Relaxed surfaces of MgHg3S4 (I-42m)

Miller indices refer to the conventional cell with roughly a = 5.9 Å, c = 11.7 Å. A slab's termination, or an adsorbate's site, needn't be the most stable one. Unless it was free, the lattice is the bulk crystal's, which may come from another functional.

A (001) slab (9 Hg, 3 Mg and 12 S atoms), relaxed in r2SCAN:
24
Lattice="5.8589 0 0 0 5.8589 0 0 0 31.8821" pbc="T T F"
Hg 0 2.929 8.378
S 4.163 1.35 8.598
S 1.696 4.509 8.598
Hg 0 0 10.06
Mg 2.929 2.929 10.078
S 1.495 1.532 11.506
S 4.364 4.327 11.506
Hg 2.929 0 12.971
Hg 0 2.929 13.056
S 4.432 1.402 14.523
S 1.427 4.457 14.523
Mg 0 0 15.941
Hg 2.929 2.929 15.941
S 1.427 1.402 17.359
S 4.432 4.457 17.359
Hg 0 2.929 18.826
Hg 2.929 0 18.911
S 4.364 1.532 20.376
S 1.495 4.327 20.376
Hg 0 0 21.822
Mg 2.929 2.929 21.804
S 1.696 1.35 23.284
S 4.163 4.509 23.284
Hg 0 2.929 23.504

A (001) slab (9 Hg, 3 Mg and 12 S atoms), relaxed in r2SCAN with the first 12 atoms held:
24
Lattice="5.8589 0 0 0 5.8589 0 0 0 30.4645" pbc="T T F"
S 4.344 1.515 11.596
S 1.515 4.344 11.596
Hg 0 0 13.014
Mg 2.929 2.929 13.014
S 1.515 1.515 14.432
S 4.344 4.344 14.432
Hg 2.929 0 15.941
Hg 0 2.929 15.941
S 4.444 1.415 17.451
S 1.415 4.444 17.451
Mg 0 0 18.868
Hg 2.929 2.929 18.868
Hg 2.929 2.929 5.532
Mg 0 0 8.321
S 1.609 1.609 8.532
S 4.25 4.25 8.532
Hg 2.929 0 10.063
Hg 0 2.929 10.063
S 1.383 1.383 20.273
S 4.476 4.476 20.273
Hg 2.929 0 21.814
Hg 0 2.929 21.814
S 3.666 2.193 23.175
S 2.193 3.666 23.175

A (001) slab with H added as an adsorbate (1 H, 6 Hg, 2 Mg and 8 S atoms, net moment 0.1 μB), relaxed in RPBE with the first 11 atoms held:
17
Lattice="5.9886 0 0 0 5.9886 0 0 0 26.3149" pbc="T T F"
Hg 0 2.994 7.113
S 4.402 1.278 7.386
S 1.587 4.71 7.386
Mg 0 0 8.903
Hg 2.994 2.994 8.88
S 1.429 1.461 10.36
S 4.559 4.527 10.36
Hg 2.994 0 11.866
Hg 0 2.994 11.949
S 4.423 1.533 13.455
S 1.565 4.456 13.455
Hg 5.529 5.585 14.673
Mg 3.017 3.035 14.982
S 1.263 1.931 16.462
S 4.679 4.119 16.512
Hg 2.958 5.954 17.288
H 1.446 2.626 17.607

A (001) slab with H added as an adsorbate (1 H, 6 Hg, 2 Mg and 8 S atoms), relaxed in RPBE with the first 11 atoms held:
17
Lattice="5.9886 0 0 0 5.9886 0 0 0 26.3149" pbc="T T F"
Hg 0 2.994 7.113
S 4.402 1.278 7.386
S 1.587 4.71 7.386
Mg 0 0 8.903
Hg 2.994 2.994 8.88
S 1.429 1.461 10.36
S 4.559 4.527 10.36
Hg 2.994 0 11.866
Hg 0 2.994 11.949
S 4.423 1.533 13.455
S 1.565 4.456 13.455
Mg 2.917 2.902 14.848
Hg 0.021 0.056 15.04
S 1.591 1.776 16.678
Hg 3.012 5.916 16.844
S 4.337 3.928 16.89
H 3.456 3.196 17.656

A (001) slab with H added as an adsorbate (1 H, 6 Hg, 2 Mg and 8 S atoms, net moment 1 μB), relaxed in RPBE with the first 11 atoms held:
17
Lattice="5.9886 0 0 0 5.9886 0 0 0 26.3149" pbc="T T F"
Hg 0 2.994 7.113
S 4.402 1.278 7.386
S 1.587 4.71 7.386
Mg 0 0 8.903
Hg 2.994 2.994 8.88
S 1.429 1.461 10.36
S 4.559 4.527 10.36
Hg 2.994 0 11.866
Hg 0 2.994 11.949
S 4.423 1.533 13.455
S 1.565 4.456 13.455
Hg 0.333 0.24 14.876
Mg 2.979 2.964 14.941
S 4.935 4.011 16.169
S 1.242 1.942 16.44
Hg 4.323 4.317 18.438
H 3.927 4.529 20.01

A (001) slab (6 Hg, 2 Mg and 8 S atoms), relaxed in RPBE with the first 11 atoms held:
16
Lattice="5.9886 0 0 0 5.9886 0 0 0 26.3149" pbc="T T F"
Hg 0 2.994 7.113
S 4.402 1.278 7.386
S 1.587 4.71 7.386
Mg 0 0 8.903
Hg 2.994 2.994 8.88
S 1.429 1.461 10.36
S 4.559 4.527 10.36
Hg 2.994 0 11.866
Hg 0 2.994 11.949
S 4.423 1.533 13.455
S 1.565 4.456 13.455
Hg 0.005 0.003 14.938
Mg 2.996 2.996 14.91
S 1.409 1.715 16.424
S 4.583 4.272 16.425
Hg 3.001 0.002 16.695
